Relaxed point defects in Sc4ZnGeS12Ga2 (P21)

Each is one defect in a periodic cell, named by the atoms that it adds and removes. Nearby atoms may have rearranged, and its site needn't be the most stable one. Unless it was free, the lattice is the bulk crystal's, which may come from another functional.

One interstitial S atom (Ga8Ge4S49Sc16Zn4, charge -2), loosely relaxed in r2SCAN:
81
Lattice="-7.4184 0 -10.0426 7.4469 0 -10.0377 7.4326 -12.3532 0.0024" pbc="T T T"
S 6.567 -10.99 -19.85
Sc 2.623 -4.464 -18.298
S 0.967 -2.847 -17.084
S 4.677 -4.974 -16.71
S 4.724 -10.273 -16.58
S 1.056 -5.601 -16.55
S 8.397 -10.132 -16.549
Sc 4.657 -7.614 -16.535
Ga 2.856 -10.03 -15.252
Ga 6.538 -9.845 -15.237
Ga 0.977 -3.835 -15.065
S 0.939 -0.812 -15.1
S 2.775 -7.825 -14.886
Ga 4.652 -3.642 -14.879
S 6.503 -7.607 -14.798
S -0.831 -3.925 -13.643
S 2.757 -3.905 -13.613
Sc -0.814 -1.287 -13.601
Sc 2.721 -1.263 -13.615
S 6.516 -4.034 -13.54
S 2.85 -11.195 -13.32
S 6.49 -10.982 -13.287
S 10.302 -11.013 -13.283
S -2.716 -1.218 -11.774
S 4.612 -1.211 -11.773
S 0.967 -1.175 -11.729
S 1.01 -8.349 -11.554
Sc 0.92 -11.008 -11.507
Sc 8.352 -10.968 -11.474
Sc 4.714 -10.937 -11.452
Sc 12.16 -10.927 -11.459
S 4.593 -8.322 -11.526
S 8.46 -8.339 -11.518
Ge 2.792 -8.64 -10.262
Ge 10.267 -8.645 -10.251
S 0.96 -4.866 -10.251
Zn -0.878 -8.7 -10.157
Zn 6.528 -8.705 -10.153
S 4.763 -4.661 -10.225
S -2.85 -4.644 -10.217
S 8.404 -4.775 -10.101
Zn 0.948 -2.571 -9.945
Ge -2.688 -2.46 -9.894
Ge 4.621 -2.473 -9.905
Zn 8.367 -2.496 -9.947
S 6.528 -11.003 -9.79
S 2.796 -10.811 -9.733
S 10.262 -10.829 -9.733
S 6.353 -1.97 -8.694
S -4.44 -1.903 -8.727
Sc -0.895 -4.795 -8.588
Sc 2.813 -4.725 -8.612
S -0.916 -2.176 -8.567
S 2.834 -2.145 -8.591
S 2.812 -7.409 -8.377
S 10.241 -7.429 -8.398
S -0.937 -7.389 -8.302
S 6.479 -7.394 -8.327
Sc 6.776 -4.554 -8.228
S 4.667 -4.97 -6.676
S 0.97 -4.924 -6.724
Sc 8.317 -7.993 -6.636
S 8.381 -10.559 -6.483
S 4.596 -10.264 -6.533
Sc 4.737 -7.607 -6.507
Sc 0.896 -7.536 -6.486
S 0.938 -1.497 -5.304
S -2.758 -1.413 -5.267
S 4.649 -1.416 -5.26
Ga 6.475 -10.038 -5.243
Ga 2.793 -9.815 -5.16
S 6.552 -7.831 -4.791
S 2.815 -7.568 -4.827
Ga 0.948 -3.717 -4.808
Ga 4.67 -3.646 -4.841
Sc -0.902 -1.432 -3.571
Sc 2.782 -1.42 -3.576
S 2.817 -4.031 -3.495
S 6.496 -11.17 -3.297
S 0.945 -1.209 -1.769
S 4.625 -8.316 -1.486

One interstitial S atom (Ga8Ge4S49Sc16Zn4, charge -1, atomic moments summing to 0.7 μB), loosely relaxed in r2SCAN:
81
Lattice="-7.4184 0 -10.0426 7.4469 0 -10.0377 7.4326 -12.3532 0.0024" pbc="T T T"
S 6.562 -10.966 -19.886
Sc 2.668 -4.397 -18.256
S 4.674 -4.99 -16.679
S 4.714 -10.291 -16.619
S 8.396 -10.137 -16.608
Sc 4.658 -7.643 -16.574
S 1.037 -5.58 -16.606
S 0.961 -2.802 -16.647
Ga 2.846 -10.04 -15.291
Ga 6.538 -9.865 -15.289
S 0.949 -0.874 -15.257
S 2.75 -7.826 -14.947
S 6.497 -7.635 -14.83
Ga 0.98 -4.155 -14.849
Ga 4.673 -3.699 -14.825
Sc -0.827 -1.322 -13.613
Sc 2.75 -1.304 -13.628
S 6.541 -4.057 -13.502
S -0.863 -3.978 -13.523
S 2.799 -3.963 -13.504
S 2.85 -11.198 -13.354
S 6.508 -11.037 -13.354
S 10.285 -11.062 -13.344
S -2.716 -1.208 -11.752
S 0.97 -1.176 -11.774
S 4.621 -1.211 -11.754
S 1.012 -8.328 -11.593
S 4.593 -8.297 -11.579
S 8.463 -8.32 -11.572
Sc 0.921 -10.983 -11.535
Sc 4.719 -10.904 -11.496
Sc 8.354 -10.948 -11.516
Sc 12.159 -10.905 -11.495
Ge 2.796 -8.617 -10.303
Ge 10.268 -8.62 -10.299
Zn -0.878 -8.673 -10.197
Zn 6.529 -8.67 -10.21
S 0.951 -4.845 -10.235
S -2.895 -4.587 -10.162
S 4.794 -4.617 -10.179
S 8.406 -4.678 -9.998
Zn 0.936 -2.55 -9.961
Ge 4.642 -2.429 -9.859
Zn 8.362 -2.396 -9.859
S 6.532 -10.969 -9.838
S 2.806 -10.787 -9.774
S 10.258 -10.804 -9.777
Ge -2.714 -2.402 -9.842
Sc -0.898 -4.774 -8.566
Sc 2.8 -4.708 -8.594
S -0.917 -2.138 -8.556
S 2.829 -2.116 -8.589
S 6.363 -1.93 -8.607
S -4.463 -1.84 -8.64
S 2.815 -7.394 -8.41
S 6.476 -7.36 -8.374
S 10.245 -7.409 -8.439
S -0.94 -7.367 -8.333
Sc 6.707 -4.529 -8.207
Sc 8.319 -8.018 -6.708
S 0.967 -4.921 -6.715
S 4.604 -10.281 -6.572
S 4.654 -4.988 -6.645
S 8.373 -10.569 -6.525
Sc 4.735 -7.633 -6.542
Sc 0.895 -7.546 -6.515
Ga 6.476 -10.048 -5.273
S 0.946 -1.514 -5.28
Ga 2.791 -9.836 -5.212
S -2.756 -1.471 -5.242
S 4.664 -1.471 -5.237
S 2.818 -7.595 -4.86
S 6.57 -7.834 -4.845
Ga 0.961 -3.736 -4.783
Ga 4.667 -3.7 -4.789
Sc 2.781 -1.433 -3.551
S 2.813 -4.051 -3.453
Sc -0.882 -1.448 -3.546
S 6.496 -11.18 -3.326
S 0.954 -1.2 -1.742
S 4.624 -8.303 -1.537

One interstitial Zn atom (Ga8Ge4S48Sc16Zn5, charge +2), relaxed in r2SCAN:
81
Lattice="-7.4184 0 -10.0426 7.4469 0 -10.0377 7.4326 -12.3532 0.0024" pbc="T T T"
S 6.539 -11.024 -19.831
Sc 2.751 -4.786 -18.622
S 4.68 -4.957 -16.77
S 0.973 -4.951 -16.744
S 4.667 -10.211 -16.536
S 8.395 -10.227 -16.524
Sc 4.706 -7.603 -16.479
S 0.952 -1.45 -15.347
Ga 2.822 -9.856 -15.201
Ga 6.524 -9.877 -15.224
Ga 0.939 -3.692 -14.869
S 2.81 -7.612 -14.814
Ga 4.643 -3.789 -14.843
S 6.536 -7.643 -14.749
S -0.931 -4.007 -13.568
Sc -0.896 -1.397 -13.639
S 2.794 -3.989 -13.527
S 6.505 -4.036 -13.515
Sc 2.686 -1.356 -13.545
S 2.816 -11.142 -13.328
S 6.504 -11.126 -13.333
S 10.267 -11.147 -13.319
S 0.917 -1.209 -11.786
S -2.785 -1.22 -11.706
S 4.622 -1.24 -11.676
Sc 0.911 -10.966 -11.465
Sc 8.338 -10.952 -11.478
Sc 4.707 -10.879 -11.456
S 1.006 -8.345 -11.52
S 4.607 -8.298 -11.485
S 8.435 -8.336 -11.512
Sc 12.137 -10.896 -11.432
S 0.957 -4.88 -10.268
S 8.383 -4.852 -10.255
S -2.775 -4.653 -10.337
S 4.67 -4.676 -10.333
Zn -0.895 -8.736 -10.15
Ge 2.794 -8.655 -10.234
Ge 10.223 -8.654 -10.23
Zn 6.542 -8.721 -10.12
Zn 1.148 -2.621 -10.05
Zn 8.34 -2.573 -9.91
Ge -2.876 -2.497 -9.869
S 6.52 -11.019 -9.793
Ge 4.701 -2.516 -9.803
S 2.808 -10.829 -9.72
S 10.228 -10.828 -9.715
S -0.915 -2.164 -8.73
Sc -0.864 -4.942 -8.591
Sc 6.563 -4.852 -8.561
Sc 2.778 -4.791 -8.585
S 2.886 -2.158 -8.559
S 6.473 -2.181 -8.527
S -4.588 -2.131 -8.543
S -0.922 -7.434 -8.284
S 2.813 -7.429 -8.345
S 6.511 -7.409 -8.268
S 10.246 -7.42 -8.345
S 4.639 -4.978 -6.721
S 0.937 -4.949 -6.72
Zn -1.019 -1.419 -6.642
S 4.669 -10.23 -6.477
S 8.368 -10.226 -6.472
Sc 0.913 -7.63 -6.447
Sc 4.699 -7.591 -6.442
Sc 8.335 -7.604 -6.448
S -2.775 -1.471 -5.255
S 0.864 -1.478 -5.34
S 4.62 -1.419 -5.26
Ga 2.804 -9.865 -5.157
Ga 6.513 -9.856 -5.156
Ga 4.641 -3.673 -4.876
S 2.798 -7.621 -4.772
Ga 0.917 -3.783 -4.795
S 6.52 -7.635 -4.693
S 2.785 -3.978 -3.518
Sc 2.805 -1.354 -3.531
Sc -0.898 -1.407 -3.379
S 6.494 -11.153 -3.287
S 0.971 -1.232 -1.721
S 4.586 -8.307 -1.453

One interstitial Zn atom (Ga8Ge4S48Sc16Zn5, charge +1, atomic moments summing to 0.7 μB), relaxed in r2SCAN:
81
Lattice="-7.4184 0 -10.0426 7.4469 0 -10.0377 7.4326 -12.3532 0.0024" pbc="T T T"
S 6.538 -11.023 -19.834
Sc 2.752 -4.779 -18.605
S 0.948 -4.971 -16.725
S 4.676 -4.97 -16.739
S 4.668 -10.204 -16.553
S 8.404 -10.217 -16.546
Sc 4.708 -7.594 -16.491
S 0.954 -1.442 -15.351
Ga 6.533 -9.862 -15.253
Ga 2.814 -9.839 -15.231
Ga 0.923 -3.675 -14.873
S 2.804 -7.602 -14.83
S 6.541 -7.634 -14.762
Ga 4.651 -3.787 -14.825
S -0.938 -3.99 -13.567
Sc -0.938 -1.364 -13.645
S 2.788 -3.985 -13.53
S 6.522 -4.037 -13.502
Sc 2.673 -1.359 -13.542
S 2.78 -11.095 -13.355
S 6.54 -11.089 -13.366
S 10.271 -11.147 -13.325
S 0.908 -1.215 -11.78
S -2.778 -1.148 -11.825
S 4.623 -1.243 -11.677
Sc 0.912 -10.973 -11.468
Sc 8.337 -10.964 -11.484
Sc 4.705 -10.913 -11.531
S 1.005 -8.346 -11.516
S 4.602 -8.296 -11.509
S 8.443 -8.343 -11.513
Sc 12.141 -10.905 -11.44
S 0.953 -4.879 -10.257
S 8.366 -4.866 -10.25
S -2.791 -4.689 -10.263
S 4.661 -4.677 -10.327
Ge 2.805 -8.663 -10.249
Ge 10.224 -8.661 -10.225
Zn -0.893 -8.732 -10.143
Zn 6.527 -8.729 -10.146
Zn 1.114 -2.612 -10.015
Zn 8.35 -2.586 -9.886
S 6.506 -11.023 -9.826
Ge -2.901 -2.468 -9.839
Ge 4.694 -2.517 -9.799
S 2.824 -10.837 -9.748
S 10.23 -10.841 -9.725
Sc -0.882 -4.908 -8.575
Sc 6.563 -4.854 -8.562
Sc 2.765 -4.789 -8.581
S -0.871 -2.222 -8.64
S 2.882 -2.157 -8.557
S 6.464 -2.186 -8.526
S 2.816 -7.432 -8.356
S -4.661 -2.204 -8.449
S -0.917 -7.436 -8.277
S 6.504 -7.421 -8.283
S 10.235 -7.442 -8.335
S 0.948 -4.96 -6.697
S 4.634 -4.99 -6.721
Zn -0.976 -1.431 -6.594
S 4.668 -10.233 -6.485
S 8.358 -10.223 -6.491
Sc 0.917 -7.611 -6.461
Sc 4.699 -7.591 -6.451
Sc 8.328 -7.593 -6.464
S 0.886 -1.474 -5.303
S 4.628 -1.435 -5.324
Ga 2.803 -9.868 -5.168
Ga 6.514 -9.862 -5.162
S -2.757 -1.47 -5.224
Ga 4.642 -3.671 -4.881
S 2.803 -7.629 -4.777
Ga 0.945 -3.773 -4.779
S 6.515 -7.644 -4.7
S 2.807 -3.967 -3.503
Sc 2.864 -1.314 -3.528
Sc -0.868 -1.418 -3.354
S 6.494 -11.156 -3.289
S 0.996 -1.228 -1.698
S 4.588 -8.316 -1.447

One interstitial Sc atom (Ga8Ge4S48Sc17Zn4, charge +3), relaxed in r2SCAN:
81
Lattice="-7.4184 0 -10.0426 7.4469 0 -10.0377 7.4326 -12.3532 0.0024" pbc="T T T"
S 6.527 -11.166 -19.62
Sc 2.781 -4.768 -18.704
Sc 6.477 -12.332 -17.111
S 0.976 -4.945 -16.812
S 4.661 -4.929 -16.826
S 4.775 -10.281 -16.452
Sc 4.716 -7.466 -16.518
S 8.28 -10.281 -16.443
S 0.838 -1.288 -15.499
Ga 2.775 -9.904 -15.179
Ga 6.524 -9.704 -15.024
Ga 0.907 -3.61 -15.011
Ga 4.658 -3.605 -14.978
S 2.863 -7.672 -14.826
S 6.534 -7.503 -14.737
S -0.924 -3.925 -13.676
S 2.753 -3.9 -13.689
Sc 2.793 -1.312 -13.67
S 6.512 -3.975 -13.643
Sc -0.888 -1.346 -13.531
S 2.835 -11.131 -13.281
S 6.507 -11.079 -13.256
S 10.253 -11.123 -13.279
S -2.804 -1.233 -11.755
S 0.972 -1.232 -11.84
S 4.649 -1.24 -11.737
S 0.956 -8.464 -11.451
S 8.449 -8.382 -11.484
S 4.588 -8.345 -11.453
Sc 0.953 -11.074 -11.42
Sc 8.337 -11.011 -11.403
Sc 12.098 -10.985 -11.389
Sc 4.71 -10.935 -11.37
S -2.774 -4.683 -10.416
S 4.699 -4.624 -10.369
S 0.959 -4.879 -10.335
S 8.352 -4.846 -10.299
Ge 2.781 -8.7 -10.2
Ge 10.229 -8.697 -10.199
Zn 6.541 -8.759 -10.109
Zn -0.899 -8.826 -10.026
Zn 0.912 -2.593 -10.008
Zn 8.471 -2.583 -9.991
Ge -2.742 -2.521 -9.891
Ge 4.601 -2.474 -9.867
S 6.525 -11.05 -9.731
S 2.801 -10.874 -9.646
S 10.233 -10.872 -9.647
Sc -0.869 -4.825 -8.661
Sc 2.751 -4.768 -8.662
Sc 6.565 -4.944 -8.591
S -4.538 -2.153 -8.611
S -0.962 -2.19 -8.616
S 2.822 -2.133 -8.603
S 6.469 -2.135 -8.592
S -0.924 -7.41 -8.275
S 2.809 -7.43 -8.343
S 6.513 -7.445 -8.256
S 10.245 -7.433 -8.339
S 4.644 -4.96 -6.79
S 0.953 -4.919 -6.776
S 4.68 -10.226 -6.466
S 8.352 -10.237 -6.454
Sc 0.898 -7.506 -6.487
Sc 4.694 -7.593 -6.426
Sc 8.343 -7.615 -6.43
S 0.925 -1.384 -5.37
S 4.74 -1.27 -5.402
S -2.784 -1.351 -5.307
Ga 2.848 -9.9 -5.142
Ga 6.509 -9.859 -5.1
Ga 4.679 -3.599 -5.004
Ga 0.934 -3.628 -4.909
S 2.745 -7.667 -4.789
S 6.521 -7.62 -4.686
S 2.852 -3.904 -3.649
Sc -0.895 -1.372 -3.621
Sc 2.713 -1.319 -3.619
S 6.495 -11.104 -3.191
S 0.938 -1.255 -1.784
S 4.632 -8.413 -1.381

One interstitial Sc atom (Ga8Ge4S48Sc17Zn4, charge +2, atomic moments summing to 0.7 μB), relaxed in r2SCAN:
81
Lattice="-7.4184 0 -10.0426 7.4469 0 -10.0377 7.4326 -12.3532 0.0024" pbc="T T T"
S 6.523 -11.17 -19.661
Sc 2.774 -4.768 -18.698
Sc -0.922 -0.08 -17.089
S 0.981 -4.948 -16.798
S 4.656 -4.946 -16.825
S 4.76 -10.276 -16.457
S 8.287 -10.265 -16.458
Sc 4.712 -7.491 -16.518
S 0.853 -1.298 -15.477
Ga 2.784 -9.895 -15.18
Ga 6.522 -9.717 -15.048
Ga 0.929 -3.604 -14.996
Ga 4.658 -3.606 -14.987
S 2.857 -7.661 -14.822
S 6.529 -7.516 -14.739
S -0.913 -3.927 -13.668
S 2.77 -3.895 -13.679
Sc 2.831 -1.288 -13.67
S 6.505 -3.963 -13.644
Sc -0.867 -1.345 -13.521
S 2.835 -11.129 -13.282
S 6.507 -11.079 -13.262
S 10.224 -11.089 -13.301
S -2.803 -1.237 -11.754
S 0.987 -1.231 -11.828
S 4.633 -1.206 -11.844
S 8.448 -8.383 -11.472
Sc 0.939 -11.076 -11.416
Sc 8.339 -11.015 -11.406
Sc 12.101 -11.011 -11.448
Sc 4.711 -10.942 -11.378
S 0.963 -8.459 -11.449
S 4.59 -8.353 -11.445
S -2.783 -4.686 -10.414
S 0.945 -4.895 -10.335
S 8.35 -4.833 -10.29
S 4.691 -4.65 -10.321
Ge 2.781 -8.705 -10.193
Ge 10.241 -8.708 -10.206
Zn 6.539 -8.766 -10.097
Zn -0.904 -8.84 -10.038
Zn 0.922 -2.609 -10.004
Zn 8.449 -2.563 -9.96
Ge -2.743 -2.524 -9.887
Ge 4.617 -2.45 -9.852
S 6.524 -11.056 -9.732
S 2.804 -10.882 -9.652
S 10.245 -10.883 -9.67
Sc -0.87 -4.834 -8.661
Sc 2.755 -4.756 -8.659
Sc 6.557 -4.916 -8.579
S -4.532 -2.153 -8.608
S -0.96 -2.198 -8.622
S 2.782 -2.177 -8.569
S 6.542 -2.158 -8.478
S -0.929 -7.419 -8.283
S 2.805 -7.44 -8.336
S 6.514 -7.439 -8.254
S 10.244 -7.436 -8.346
S 4.64 -4.961 -6.769
S 0.938 -4.927 -6.766
S 4.676 -10.209 -6.467
S 8.36 -10.22 -6.461
Sc 0.895 -7.5 -6.494
Sc 4.693 -7.577 -6.431
Sc 8.345 -7.597 -6.436
S -2.783 -1.364 -5.365
S 0.926 -1.375 -5.371
S 4.737 -1.28 -5.372
Ga 2.829 -9.872 -5.158
Ga 6.515 -9.837 -5.118
Ga 4.678 -3.603 -4.983
Ga 0.921 -3.614 -4.913
S 2.746 -7.64 -4.793
S 6.524 -7.603 -4.691
S 2.837 -3.903 -3.644
Sc -0.935 -1.347 -3.632
Sc 2.697 -1.319 -3.609
S 6.519 -11.08 -3.221
S 0.919 -1.256 -1.778
S 4.63 -8.412 -1.398

One interstitial Ga atom (Ga9Ge4S48Sc16Zn4, charge +3), relaxed in r2SCAN:
81
Lattice="-7.4184 0 -10.0426 7.4469 0 -10.0377 7.4326 -12.3532 0.0024" pbc="T T T"
S 6.541 -10.977 -19.855
Sc 2.705 -4.839 -18.668
S 0.994 -4.946 -16.753
S 4.666 -4.677 -16.708
S 4.662 -10.26 -16.566
S 8.394 -10.228 -16.562
Sc 4.699 -7.75 -16.545
S 1.011 -1.488 -15.363
Ga 6.538 -9.894 -15.254
Ga 2.801 -9.865 -15.223
S 2.835 -7.601 -14.877
Ga 0.95 -3.72 -14.851
S 6.499 -7.647 -14.806
Ga 4.663 -3.84 -14.528
Sc -0.898 -1.39 -13.71
S -0.925 -4.004 -13.567
Sc 2.64 -1.353 -13.474
S 2.821 -11.136 -13.356
S 6.509 -11.126 -13.368
S 2.734 -4.035 -13.402
S 6.598 -4.039 -13.403
S 10.251 -11.151 -13.334
S -2.776 -1.201 -11.819
S 0.842 -1.183 -11.75
S 4.655 -1.239 -11.707
S 8.429 -8.291 -11.553
Sc 0.913 -10.906 -11.489
Sc 8.326 -10.909 -11.493
Sc 12.142 -10.884 -11.462
Sc 4.705 -10.824 -11.493
S 1.005 -8.291 -11.548
S 4.603 -8.249 -11.523
Ge 2.794 -8.609 -10.265
Ge 10.228 -8.625 -10.297
S 0.957 -4.845 -10.266
S 8.363 -4.848 -10.271
S -2.768 -4.731 -10.339
S 4.659 -4.661 -10.316
Zn -0.903 -8.69 -10.19
Zn 6.534 -8.677 -10.158
Zn 1.233 -2.613 -10.086
Zn 8.065 -2.614 -10.088
Ge -2.756 -2.55 -10.094
S 6.505 -10.969 -9.827
S 2.815 -10.783 -9.755
Ge 4.672 -2.49 -9.818
S 10.227 -10.786 -9.746
S -4.47 -2.09 -8.651
Sc -0.809 -4.904 -8.595
S -1.056 -2.11 -8.642
S 2.88 -2.124 -8.553
Sc 6.528 -4.855 -8.524
Sc 2.782 -4.775 -8.547
S 6.444 -2.161 -8.531
S 2.806 -7.405 -8.363
S 10.249 -7.403 -8.38
S -0.948 -7.382 -8.311
S 6.503 -7.393 -8.287
Ga -2.763 -2.36 -7.145
S 4.639 -4.993 -6.712
S 0.934 -4.947 -6.705
S 4.649 -10.243 -6.51
S 8.375 -10.226 -6.517
Sc 0.91 -7.627 -6.472
Sc 4.688 -7.62 -6.454
Sc 8.32 -7.626 -6.471
S 0.865 -1.494 -5.318
S 4.656 -1.448 -5.345
Ga 2.797 -9.871 -5.181
Ga 6.51 -9.891 -5.207
S -2.773 -1.466 -5.124
Ga 4.645 -3.686 -4.871
S 2.781 -7.627 -4.792
Ga 0.954 -3.724 -4.801
S 6.52 -7.661 -4.722
Sc 2.783 -1.37 -3.676
S 2.816 -3.995 -3.507
Sc -0.752 -1.373 -3.422
S 6.499 -11.139 -3.306
S 1.058 -1.178 -1.702
S 4.59 -8.284 -1.508

One interstitial Ga atom (Ga9Ge4S48Sc16Zn4, charge +1), relaxed in r2SCAN:
81
Lattice="-7.4184 0 -10.0426 7.4469 0 -10.0377 7.4326 -12.3532 0.0024" pbc="T T T"
S 6.534 -11.047 -19.803
Sc 2.771 -4.776 -18.66
Ga 6.485 -12.352 -17.241
S 0.956 -4.931 -16.786
S 4.65 -4.927 -16.785
S 4.668 -10.12 -16.431
S 8.383 -10.128 -16.425
Sc 4.701 -7.493 -16.442
S 0.921 -1.434 -15.353
Ga 2.78 -9.79 -15.123
Ga 6.522 -9.747 -15.092
Ga 0.949 -3.688 -14.895
Ga 4.659 -3.629 -14.926
S 2.795 -7.549 -14.768
S 6.53 -7.526 -14.686
S -0.915 -4.017 -13.587
S 2.81 -3.986 -13.589
S 6.518 -3.985 -13.595
Sc 2.778 -1.364 -13.622
Sc -0.872 -1.413 -13.544
S 2.834 -11.121 -13.291
S 6.51 -11.107 -13.288
S 10.251 -11.123 -13.29
S 0.972 -1.231 -11.775
S -2.789 -1.242 -11.704
S 4.653 -1.248 -11.73
Sc 0.927 -11.013 -11.469
S 0.99 -8.377 -11.47
S 8.438 -8.377 -11.47
Sc 8.339 -11.014 -11.427
Sc 4.711 -10.935 -11.399
Sc 12.119 -10.934 -11.437
S 4.6 -8.337 -11.444
S -2.77 -4.677 -10.358
S 4.641 -4.727 -10.379
S 0.939 -4.861 -10.278
S 8.388 -4.918 -10.295
Ge 2.785 -8.68 -10.194
Ge 10.225 -8.682 -10.188
Zn 6.538 -8.766 -10.093
Zn -0.901 -8.728 -10.08
Zn 8.44 -2.636 -10.037
Zn 0.917 -2.572 -9.935
Ge 4.627 -2.557 -9.91
Ge -2.755 -2.509 -9.837
S 6.523 -11.053 -9.744
S 2.792 -10.855 -9.676
S 10.246 -10.857 -9.673
S 6.478 -2.287 -8.682
Sc 6.557 -4.925 -8.614
Sc -0.878 -4.833 -8.593
Sc 2.748 -4.776 -8.617
S -4.582 -2.166 -8.602
S -0.975 -2.187 -8.553
S 2.878 -2.161 -8.599
S 2.804 -7.425 -8.322
S 10.246 -7.428 -8.317
S -0.927 -7.404 -8.235
S 6.505 -7.445 -8.247
S 4.648 -4.95 -6.753
S 0.954 -4.908 -6.733
S 4.647 -10.174 -6.449
S 8.376 -10.181 -6.438
Sc 8.333 -7.568 -6.419
Sc 0.907 -7.515 -6.411
Sc 4.692 -7.548 -6.413
S -2.787 -1.384 -5.273
S 0.94 -1.413 -5.337
S 4.679 -1.405 -5.249
Ga 2.835 -9.793 -5.086
Ga 6.504 -9.832 -5.142
Ga 4.651 -3.67 -4.883
Ga 0.944 -3.645 -4.853
S 2.801 -7.55 -4.727
S 6.516 -7.601 -4.672
Sc -0.888 -1.379 -3.601
Sc 2.746 -1.36 -3.582
S 2.802 -3.983 -3.546
S 6.492 -11.1 -3.26
S 0.938 -1.226 -1.767
S 4.592 -8.339 -1.406

One interstitial Ga atom (Ga9Ge4S48Sc16Zn4, charge +2, atomic moments summing to 0.7 μB), loosely relaxed in r2SCAN:
81
Lattice="-7.4184 0 -10.0426 7.4469 0 -10.0377 7.4326 -12.3532 0.0024" pbc="T T T"
S 6.514 -11.083 -19.713
Sc 2.774 -4.758 -18.641
Ga 6.242 -12.278 -17.557
S 0.974 -4.948 -16.753
S 4.654 -4.943 -16.776
S 4.714 -10.205 -16.458
S 8.369 -10.189 -16.452
Sc 4.718 -7.503 -16.483
S 0.909 -1.413 -15.387
Ga 2.78 -9.867 -15.156
Ga 6.55 -9.771 -15.094
Ga 0.943 -3.664 -14.887
Ga 4.663 -3.636 -14.915
S 2.836 -7.634 -14.796
S 6.529 -7.555 -14.714
S -0.919 -3.989 -13.583
S 2.804 -3.981 -13.586
S 6.524 -3.99 -13.586
Sc -0.861 -1.386 -13.569
Sc 2.76 -1.369 -13.649
S 2.84 -11.132 -13.28
S 6.51 -11.101 -13.278
S 10.246 -11.13 -13.289
S 0.968 -1.226 -11.785
S -2.782 -1.234 -11.717
S 4.646 -1.241 -11.729
Sc 0.967 -11.053 -11.457
S 0.967 -8.431 -11.451
S 8.45 -8.368 -11.483
Sc 8.33 -11.014 -11.426
Sc 12.075 -10.957 -11.444
Sc 4.725 -10.933 -11.391
S 4.588 -8.335 -11.45
S 0.949 -4.848 -10.274
S -2.776 -4.671 -10.347
S 4.69 -4.659 -10.326
Ge 2.786 -8.689 -10.186
Ge 10.226 -8.681 -10.192
S 8.346 -4.838 -10.244
Zn -0.912 -8.731 -10.058
Zn 6.547 -8.743 -10.117
Zn 8.476 -2.569 -9.979
Zn 0.906 -2.556 -9.937
Ge 4.596 -2.497 -9.884
Ge -2.747 -2.498 -9.846
S 6.529 -11.031 -9.736
S 2.801 -10.864 -9.664
S 10.239 -10.857 -9.665
Sc -0.87 -4.813 -8.594
Sc 2.745 -4.765 -8.605
S -0.975 -2.172 -8.553
S -4.554 -2.143 -8.575
S 2.853 -2.13 -8.575
S 6.461 -2.15 -8.617
Sc 6.561 -4.934 -8.528
S 2.813 -7.419 -8.327
S 10.246 -7.422 -8.328
S -0.916 -7.393 -8.244
S 6.514 -7.439 -8.25
S 4.641 -4.957 -6.736
S 0.959 -4.924 -6.726
S 4.665 -10.198 -6.442
S 8.361 -10.219 -6.441
Sc 4.694 -7.571 -6.406
Sc 8.346 -7.599 -6.419
Sc 0.912 -7.542 -6.432
S -2.778 -1.39 -5.265
S 0.937 -1.41 -5.331
S 4.7 -1.368 -5.303
Ga 2.828 -9.834 -5.112
Ga 6.507 -9.846 -5.113
Ga 0.945 -3.645 -4.852
Ga 4.667 -3.642 -4.895
S 2.789 -7.596 -4.74
S 6.529 -7.611 -4.674
S 2.821 -3.961 -3.558
Sc -0.886 -1.392 -3.596
Sc 2.757 -1.357 -3.599
S 6.495 -11.102 -3.21
S 0.948 -1.234 -1.763
S 4.612 -8.376 -1.403

One interstitial Ge atom (Ga8Ge5S48Sc16Zn4, charge +4), loosely relaxed in r2SCAN:
81
Lattice="-7.4184 0 -10.0426 7.4469 0 -10.0377 7.4326 -12.3532 0.0024" pbc="T T T"
S 6.579 -11.068 -19.895
Zn 0.915 -1.772 -19.662
Sc 2.872 -4.449 -18.454
S 0.973 -4.998 -16.753
S 4.656 -4.97 -16.726
S 4.663 -10.153 -16.614
S 8.381 -10.248 -16.633
Sc 4.795 -7.561 -16.35
S 0.944 -1.54 -15.382
Ga 2.83 -9.892 -15.255
Ga 6.544 -9.933 -15.299
S 2.817 -7.638 -14.79
Ga 0.959 -3.753 -14.811
Ga 4.665 -3.697 -14.831
S 6.603 -7.698 -14.723
Sc -0.888 -1.474 -13.655
Sc 2.774 -1.439 -13.654
S -0.917 -4.085 -13.534
S 2.816 -4.06 -13.513
S 6.528 -4.076 -13.536
S 2.831 -11.183 -13.407
S 6.533 -11.159 -13.392
S 10.232 -11.138 -13.355
S 0.947 -1.319 -11.806
S 4.654 -1.258 -11.728
S -2.781 -1.243 -11.734
Sc 8.331 -11.237 -11.553
Sc 0.937 -10.975 -11.581
Sc 4.677 -10.97 -11.571
Sc 12.231 -11.008 -11.556
S 4.562 -8.315 -11.564
S 1 -8.326 -11.537
S 8.539 -8.11 -11.529
Ge 10.465 -8.769 -10.403
Ge 2.77 -8.667 -10.264
S 0.925 -4.852 -10.256
S -2.852 -4.577 -10.262
S 4.715 -4.592 -10.246
S 8.344 -4.647 -10.213
Zn 6.209 -8.912 -10.096
Zn -0.819 -8.775 -10.105
S 6.53 -11.088 -9.852
Zn 0.911 -2.567 -9.902
S 2.818 -10.842 -9.788
S 10.262 -10.846 -9.807
Ge 8.332 -6.748 -9.788
Ge -2.719 -2.388 -9.824
Ge 4.61 -2.402 -9.815
S 10.174 -7.336 -8.583
Sc -0.874 -4.805 -8.569
Sc 2.718 -4.73 -8.593
S 6.619 -7.309 -8.473
S -0.959 -2.139 -8.516
S 2.821 -2.103 -8.546
S -4.517 -1.946 -8.478
S 2.857 -7.412 -8.379
Sc 6.431 -4.519 -8.371
S 6.372 -1.997 -8.433
S -1.017 -7.403 -8.293
S 0.942 -4.981 -6.721
S 4.608 -5.009 -6.683
S 4.636 -10.177 -6.58
S 8.378 -10.172 -6.565
Sc 0.884 -7.616 -6.545
Sc 4.551 -7.598 -6.329
Sc 8.347 -7.627 -6.302
Ga 6.49 -9.918 -5.258
S 0.932 -1.51 -5.309
S 4.642 -1.495 -5.254
Ga 2.757 -9.934 -5.238
S -2.766 -1.461 -5.241
S 2.717 -7.677 -4.757
Ga 0.937 -3.741 -4.821
Ga 4.631 -3.727 -4.788
S 6.477 -7.673 -4.723
Sc -0.874 -1.467 -3.578
Sc 2.752 -1.453 -3.587
S 2.777 -4.077 -3.485
S 6.524 -11.167 -3.383
S 0.951 -1.227 -1.734
S 4.75 -8.342 -1.581
